Relaxed surfaces of ZnCdHg2S4 (P-4)

Miller indices refer to the conventional cell with roughly a = 5.8 Å, c = 17.4 Å. A slab's termination, or an adsorbate's site, needn't be the most stable one. Unless it was free, the lattice is the bulk crystal's, which may come from another functional.

A (001) slab (3 Cd, 6 Hg, 12 S and 3 Zn atoms), relaxed in r2SCAN:
24
Lattice="5.7753 0 0 0 5.7753 0 0 0 31.4837" pbc="T T F"
Hg 2.888 0 8.324
S 4.544 1.626 8.542
S 1.231 4.149 8.542
Hg 2.888 2.888 10.096
Hg 0 0 10.182
S 1.554 1.376 11.696
S 4.222 4.399 11.696
Zn 2.888 0 13.046
Cd 0 2.888 13.034
S 4.328 1.277 14.392
S 1.448 4.499 14.392
Zn 0 0 15.742
Cd 2.888 2.888 15.742
S 1.277 1.448 17.092
S 4.499 4.328 17.092
Cd 2.888 0 18.449
Zn 0 2.888 18.438
S 4.399 1.554 19.787
S 1.376 4.222 19.787
Hg 0 0 21.302
Hg 2.888 2.888 21.388
S 1.626 1.231 22.941
S 4.149 4.544 22.941
Hg 0 2.888 23.16
